Relaxed crystal structures

Cu5Co13O24 (I-4m2), relaxed in r2SCAN+U:
{"group": "I-4m2", "cell": {"a": 5.848, "c": 22.764}, "sites": [["Co", "2a", 0, 0, 0], ["Cu", "4f", 0, 0.5, 0.9149], ["Cu", "4e", 0, 0, 0.3325], ["Cu", "2c", 0, 0.5, 0.25], ["Co", "8i", 0.2499, 0, 0.2087], ["Co", "8i", 0.2496, 0, 0.5423], ["Co", "8i", 0.2509, 0, 0.8739], ["O", "8i", 0.2899, 0, 0.2918], ["O", "8i", 0.2889, 0, 0.6259], ["O", "8i", 0.287, 0, 0.9563], ["O", "8i", 0.21, 0, 0.1254], ["O", "8i", 0.212, 0, 0.4586], ["O", "8i", 0.21, 0, 0.7908]]}

Cu5Co13O24 (Cm), relaxed in r2SCAN+U:
{"group": "Cm", "cell": {"a": 9.584, "b": 5.844, "c": 13.944, "beta": 94.57}, "sites": [["Co", "2a", 0, 0, 0], ["Cu", "2a", 0.6652, 0, 0.3329], ["Cu", "2a", 0.3227, 0, 0.6643], ["Cu", "2a", 0.0037, 0, 0.251], ["Cu", "2a", 0.6639, 0, 0.5836], ["Cu", "2a", 0.3242, 0, 0.9144], ["Co", "2a", 0.3342, 0, 0.2919], ["Co", "2a", -0.0053, 0, 0.6246], ["Co", "2a", 0.663, 0, 0.9583], ["Co", "2a", 0.503, 0, 0.1262], ["Co", "2a", 0.1644, 0, 0.4582], ["Co", "2a", 0.8252, 0, 0.7898], ["Co", "4b", 0.253, 0.2505, 0.1253], ["Co", "4b", 0.9145, 0.2499, 0.4582], ["Co", "4b", 0.575, 0.2494, 0.7912], ["O", "2a", 0.8185, 0, 0.0514], ["O", "2a", 0.4864, 0, 0.3887], ["O", "2a", 0.1464, 0, 0.7218], ["O", "2a", 0.0017, 0, 0.8607], ["O", "2a", 0.683, 0, 0.1958], ["O", "2a", 0.3439, 0, 0.5282], ["O", "4b", 0.0871, 0.2858, 0.044], ["O", "4b", 0.7487, 0.2897, 0.3746], ["O", "4b", 0.4095, 0.2886, 0.7073], ["O", "2a", 0.1824, 0, 0.1954], ["O", "2a", 0.8424, 0, 0.5277], ["O", "2a", 0.5066, 0, 0.8626], ["O", "2a", 0.985, 0, 0.3882], ["O", "2a", 0.6451, 0, 0.7207], ["O", "2a", 0.3232, 0, 0.0549], ["O", "4b", 0.9194, 0.289, 0.209], ["O", "4b", 0.5804, 0.2898, 0.5418], ["O", "4b", 0.2426, 0.289, 0.8739]]}

Cu7Co17O32 (P-4m2), relaxed in r2SCAN+U:
{"group": "P-4m2", "cell": {"a": 5.854, "c": 15.123}, "sites": [["Co", "1a", 0, 0, 0], ["Cu", "2g", 0, 0.5, 0.8719], ["Cu", "2f", 0.5, 0.5, 0.2516], ["Cu", "2g", 0, 0.5, 0.3755], ["Cu", "1d", 0, 0, 0.5], ["Co", "4j", 0.25, 0, 0.3136], ["Co", "4j", 0.2509, 0, 0.8105], ["Co", "4k", 0.2504, 0.5, 0.0636], ["Co", "4k", 0.25, 0.5, 0.5621], ["O", "4j", 0.2902, 0, 0.4386], ["O", "4j", 0.2873, 0, 0.9345], ["O", "4k", 0.2109, 0.5, 0.1894], ["O", "4k", 0.2098, 0.5, 0.6873], ["O", "4k", 0.2902, 0.5, 0.4371], ["O", "4k", 0.2882, 0.5, 0.9376], ["O", "4j", 0.2097, 0, 0.1883], ["O", "4j", 0.2097, 0, 0.6854]]}
